Relaxed crystal structures

Pm2Se5 (Cmcm), relaxed in r2SCAN+rVV10:
{"group": "Cmcm", "cell": {"a": 4.017, "b": 41.789, "c": 4.028}, "sites": [["Pm", "4c", 0, 0.0985, 0.25], ["Pm", "4c", 0, 0.3076, 0.25], ["Se", "4c", 0, 0.1735, 0.25], ["Se", "4c", 0, 0.3798, 0.25], ["Se", "4c", 0, 0.542, 0.25], ["Se", "4c", 0, 0.75, 0.25], ["Se", "4c", 0, 0.958, 0.25]]}

Tm2Te5 (Cmcm), relaxed in r2SCAN+rVV10:
{"group": "Cmcm", "cell": {"a": 4.343, "b": 43.022, "c": 4.327}, "sites": [["Tm", "4c", 0, 0.0994, 0.25], ["Tm", "4c", 0, 0.3072, 0.25], ["Te", "4c", 0, 0.1732, 0.25], ["Te", "4c", 0, 0.3787, 0.25], ["Te", "4c", 0, 0.5434, 0.25], ["Te", "4c", 0, 0.7503, 0.25], ["Te", "4c", 0, 0.9567, 0.25]]}

Hf2CuSi4 (Cmcm), relaxed in r2SCAN+rVV10:
{"group": "Cmcm", "cell": {"a": 3.659, "b": 32.362, "c": 3.646}, "sites": [["Hf", "4c", 0, 0.0467, 0.25], ["Hf", "4c", 0, 0.3234, 0.25], ["Cu", "4c", 0, 0.75, 0.25], ["Si", "4c", 0, 0.2031, 0.25], ["Si", "4c", 0, 0.4759, 0.25], ["Si", "4c", 0, 0.6122, 0.25], ["Si", "4c", 0, 0.8875, 0.25]]}

Nb3B3C (Cmcm), relaxed in r2SCAN+rVV10:
{"group": "Cmcm", "cell": {"a": 3.262, "b": 28.655, "c": 3.127}, "sites": [["Nb", "4c", 0, 0.0469, 0.25], ["Nb", "4c", 0, 0.7124, 0.25], ["Nb", "4c", 0, 0.862, 0.25], ["B", "4c", 0, 0.4209, 0.25], ["B", "4c", 0, 0.4845, 0.25], ["B", "4c", 0, 0.6127, 0.25], ["C", "4c", 0, 0.7875, 0.25]]}

Zr2CuSi4 (Cmcm), relaxed in r2SCAN+rVV10:
{"group": "Cmcm", "cell": {"a": 3.689, "b": 32.9, "c": 3.669}, "sites": [["Zr", "4c", 0, 0.047, 0.25], ["Zr", "4c", 0, 0.3231, 0.25], ["Cu", "4c", 0, 0.7499, 0.25], ["Si", "4c", 0, 0.2045, 0.25], ["Si", "4c", 0, 0.4765, 0.25], ["Si", "4c", 0, 0.6125, 0.25], ["Si", "4c", 0, 0.8871, 0.25]]}

Hf2CuGe4 (Cmcm), relaxed in r2SCAN+rVV10:
{"group": "Cmcm", "cell": {"a": 3.762, "b": 33.044, "c": 3.743}, "sites": [["Hf", "4c", 0, 0.0478, 0.25], ["Hf", "4c", 0, 0.322, 0.25], ["Cu", "4c", 0, 0.7499, 0.25], ["Ge", "4c", 0, 0.2024, 0.25], ["Ge", "4c", 0, 0.4729, 0.25], ["Ge", "4c", 0, 0.6133, 0.25], ["Ge", "4c", 0, 0.8865, 0.25]]}

Hf2CuGe4 (Cmcm), relaxed in LDA:
{"group": "Cmcm", "cell": {"a": 3.727, "b": 32.425, "c": 3.712}, "sites": [["Hf", "4c", 0, 0.0473, 0.25], ["Hf", "4c", 0, 0.3219, 0.25], ["Cu", "4c", 0, 0.7499, 0.25], ["Ge", "4c", 0, 0.2019, 0.25], ["Ge", "4c", 0, 0.4723, 0.25], ["Ge", "4c", 0, 0.6131, 0.25], ["Ge", "4c", 0, 0.8866, 0.25]]}

Hf5Pb2 (Cmcm), relaxed in r2SCAN+rVV10:
{"group": "Cmcm", "cell": {"a": 4.198, "b": 36.138, "c": 4.196}, "sites": [["Hf", "4c", 0, 0.0303, 0.25], ["Hf", "4c", 0, 0.25, 0.25], ["Hf", "4c", 0, 0.468, 0.25], ["Hf", "4c", 0, 0.608, 0.25], ["Hf", "4c", 0, 0.8232, 0.25], ["Pb", "4c", 0, 0.6885, 0.25], ["Pb", "4c", 0, 0.905, 0.25]]}

Cu5Si2 (Cmcm), relaxed in r2SCAN+rVV10:
{"group": "Cmcm", "cell": {"a": 3.598, "b": 26.866, "c": 3.575}, "sites": [["Cu", "4c", 0, 0.0339, 0.25], ["Cu", "4c", 0, 0.2499, 0.25], ["Cu", "4c", 0, 0.4661, 0.25], ["Cu", "4c", 0, 0.6012, 0.25], ["Cu", "4c", 0, 0.8178, 0.25], ["Si", "4c", 0, 0.6872, 0.25], ["Si", "4c", 0, 0.9048, 0.25]]}

Tm5Sb2 (Cmcm), relaxed in r2SCAN+rVV10:
{"group": "Cmcm", "cell": {"a": 4.425, "b": 38.543, "c": 4.416}, "sites": [["Tm", "4c", 0, 0.0346, 0.25], ["Tm", "4c", 0, 0.2501, 0.25], ["Tm", "4c", 0, 0.4635, 0.25], ["Tm", "4c", 0, 0.6109, 0.25], ["Tm", "4c", 0, 0.8242, 0.25], ["Sb", "4c", 0, 0.6896, 0.25], ["Sb", "4c", 0, 0.9037, 0.25]]}

Tm (P63/mmc), relaxed in r2SCAN+rVV10:
{"group": "P6_3/mmc", "cell": {"a": 3.518, "c": 5.646}, "sites": [["Tm", "2c", "1/3", "2/3", 0.25]]}

Er5Bi2 (Cmcm), relaxed in r2SCAN+rVV10:
{"group": "Cmcm", "cell": {"a": 4.498, "b": 39.355, "c": 4.492}, "sites": [["Er", "4c", 0, 0.0338, 0.25], ["Er", "4c", 0, 0.2501, 0.25], ["Er", "4c", 0, 0.4646, 0.25], ["Er", "4c", 0, 0.61, 0.25], ["Er", "4c", 0, 0.8239, 0.25], ["Bi", "4c", 0, 0.6888, 0.25], ["Bi", "4c", 0, 0.9036, 0.25]]}

Dy5Sb2 (Cmcm), relaxed in r2SCAN+rVV10:
{"group": "Cmcm", "cell": {"a": 4.478, "b": 39.355, "c": 4.458}, "sites": [["Dy", "4c", 0, 0.0349, 0.25], ["Dy", "4c", 0, 0.2498, 0.25], ["Dy", "4c", 0, 0.4627, 0.25], ["Dy", "4c", 0, 0.6118, 0.25], ["Dy", "4c", 0, 0.8246, 0.25], ["Sb", "4c", 0, 0.6901, 0.25], ["Sb", "4c", 0, 0.9035, 0.25]]}
